Relaxed structures: Fm-3m Au(110) on Fm-3m MnO(100)

5 cells of Au(110) on 3 of MnO(100), with [1-11] along [01-3]; the film is strained by +1.0% and −3.9% in the plane and +2.0% along its normal. The learned potential PET-MAD placed the film on the substrate, for up to three pairs of terminations. DFT then relaxed up to 6 Å on each side of the interface, with the rest of the substrate held and the rest of the film rigid, and the same atoms of each slab alone.

The interface (Au40Mn54O54), relaxed in r2SCAN+rVV10:
148
Lattice="3.1412 6.158 0 -6.2823 6.158 0 0 0 44.8" pbc="T T F"
Mn 0 2.577 7.178
O -1.571 4.116 7.178
O 1.571 4.116 7.178
Mn -3.141 5.656 7.178
Mn 0 5.656 7.178
O -4.712 7.195 7.178
O -1.571 7.195 7.178
O 1.571 7.195 7.178
Mn -3.141 8.735 7.178
Mn 0 8.735 7.178
O -1.571 10.274 7.178
Mn -3.141 11.813 7.178
O 0 2.639 9.376
Mn -1.571 4.179 9.376
Mn 1.571 4.179 9.376
O -3.141 5.718 9.376
O 0 5.718 9.376
Mn -4.712 7.258 9.376
Mn -1.571 7.258 9.376
Mn 1.571 7.258 9.376
O -3.141 8.797 9.376
O 0 8.797 9.376
Mn -1.571 10.337 9.376
O -3.141 11.876 9.376
Mn 0 2.702 11.574
O -1.571 4.242 11.574
O 1.571 4.242 11.574
Mn -3.141 5.781 11.574
Mn 0 5.781 11.574
O -4.712 7.321 11.574
O -1.571 7.321 11.574
O 1.571 7.321 11.574
Mn -3.141 8.86 11.574
Mn 0 8.86 11.574
O -1.571 10.4 11.574
Mn -3.141 11.939 11.574
O 0 2.765 13.773
Mn -1.571 4.304 13.773
Mn 1.571 4.304 13.773
O -3.141 5.844 13.773
O 0 5.844 13.773
Mn -4.712 7.383 13.773
Mn -1.571 7.383 13.773
Mn 1.571 7.383 13.773
O -3.141 8.923 13.773
O 0 8.923 13.773
Mn -1.571 10.462 13.773
O -3.141 12.002 13.773
Mn 0 2.828 15.971
O -1.571 4.367 15.971
O 1.571 4.367 15.971
Mn -3.141 5.907 15.971
Mn 0 5.907 15.971
O -4.712 7.446 15.971
O -1.571 7.446 15.971
O 1.571 7.446 15.971
Mn -3.141 8.986 15.971
Mn 0 8.986 15.971
O -1.571 10.525 15.971
Mn -3.141 12.065 15.971
O 0 2.891 18.169
Mn -1.571 4.43 18.169
Mn 1.571 4.43 18.169
O -3.141 5.97 18.169
O 0 5.97 18.169
Mn -4.712 7.509 18.169
Mn -1.571 7.509 18.169
Mn 1.571 7.509 18.169
O -3.141 9.049 18.169
O 0 9.049 18.169
Mn -1.571 10.588 18.169
O -3.141 12.127 18.169
Mn -0.003 2.95 20.375
O -1.573 4.494 20.392
O 1.574 4.495 20.387
Mn -3.145 6.035 20.376
Mn 0.001 6.039 20.374
O -4.712 7.574 20.379
O -1.57 7.572 20.374
O 1.572 7.571 20.369
Mn -3.136 9.11 20.376
Mn -0.002 9.109 20.377
O -1.57 10.651 20.37
Mn -3.138 12.194 20.376
O -0.006 3.015 22.54
Mn 1.562 4.556 22.546
O -3.143 6.095 22.547
O 0.004 6.083 22.538
O -3.141 9.166 22.546
O -0.003 9.167 22.546
O -3.13 12.257 22.548
Mn -1.566 4.58 22.555
Mn -1.576 7.62 22.569
Mn 1.573 7.635 22.568
Mn -4.703 7.664 22.568
Mn -1.569 10.72 22.559
O -1.533 1.509 24.643
O -1.618 4.592 24.581
O 1.541 4.577 24.578
O -1.513 7.625 24.639
O -4.683 7.711 24.625
O -1.603 10.753 24.633
Mn -0.027 9.23 24.741
Mn -0.047 3.091 24.829
Mn -3.124 6.136 24.844
Mn -6.246 6.176 24.757
Mn -3.163 9.282 24.841
Mn 0.063 6.146 24.879
Au -4.529 6.947 27.215
Au -2.028 8.238 27.221
Au -2.642 3.284 27.347
Au -0.14 4.518 27.277
Au 2.359 5.753 27.303
Au -0.436 2.045 28.631
Au -2.344 5.775 28.612
Au 0.167 6.98 28.638
Au -4.213 9.421 28.593
Au -1.715 10.68 28.617
Au -2.646 3.296 30.237
Au -0.134 4.51 30.207
Au 2.375 5.735 30.223
Au -4.536 6.975 30.181
Au -2.018 8.224 30.183
Au -0.446 2.049 31.663
Au -2.335 5.764 31.654
Au 0.177 6.978 31.661
Au -4.216 9.43 31.654
Au -1.706 10.677 31.666
Au -2.647 3.285 33.2
Au -0.134 4.517 33.2
Au 2.379 5.748 33.2
Au -4.531 6.98 33.2
Au -2.018 8.212 33.2
Au -0.444 2.053 34.649
Au -2.329 5.748 34.649
Au 0.184 6.979 34.649
Au -4.214 9.443 34.649
Au -1.701 10.674 34.649
Au -2.644 3.281 36.244
Au -0.131 4.513 36.244
Au 2.382 5.744 36.244
Au -4.529 6.976 36.244
Au -2.016 8.208 36.244
Au -0.445 2.049 37.556
Au -2.33 5.744 37.556
Au 0.183 6.975 37.556
Au -4.215 9.439 37.556
Au -1.702 10.67 37.556

The strained slab of Fm-3m Au(110) alone (Au40), relaxed in r2SCAN+rVV10:
40
Lattice="3.1412 6.158 0 -6.2823 6.158 0 0 0 24" pbc="T T F"
Au -2.642 3.285 6.873
Au -0.13 4.516 6.873
Au 2.383 5.748 6.873
Au -4.527 6.979 6.873
Au -2.014 8.211 6.873
Au -0.444 2.053 8.171
Au -2.329 5.748 8.171
Au 0.184 6.979 8.171
Au -4.213 9.443 8.171
Au -1.7 10.674 8.171
Au -2.643 3.285 9.771
Au -0.131 4.517 9.771
Au 2.382 5.748 9.771
Au -4.528 6.98 9.771
Au -2.015 8.211 9.771
Au -0.445 2.054 11.213
Au -2.329 5.748 11.213
Au 0.184 6.98 11.213
Au -4.214 9.443 11.213
Au -1.701 10.675 11.213
Au -2.643 3.285 12.757
Au -0.13 4.517 12.757
Au 2.383 5.748 12.757
Au -4.528 6.98 12.757
Au -2.015 8.212 12.757
Au -0.441 2.053 14.206
Au -2.325 5.748 14.206
Au 0.187 6.979 14.206
Au -4.21 9.443 14.206
Au -1.697 10.674 14.206
Au -2.64 3.281 15.802
Au -0.128 4.513 15.802
Au 2.385 5.744 15.802
Au -4.525 6.976 15.802
Au -2.012 8.208 15.802
Au -0.442 2.049 17.113
Au -2.326 5.744 17.113
Au 0.187 6.976 17.113
Au -4.211 9.439 17.113
Au -1.698 10.67 17.113
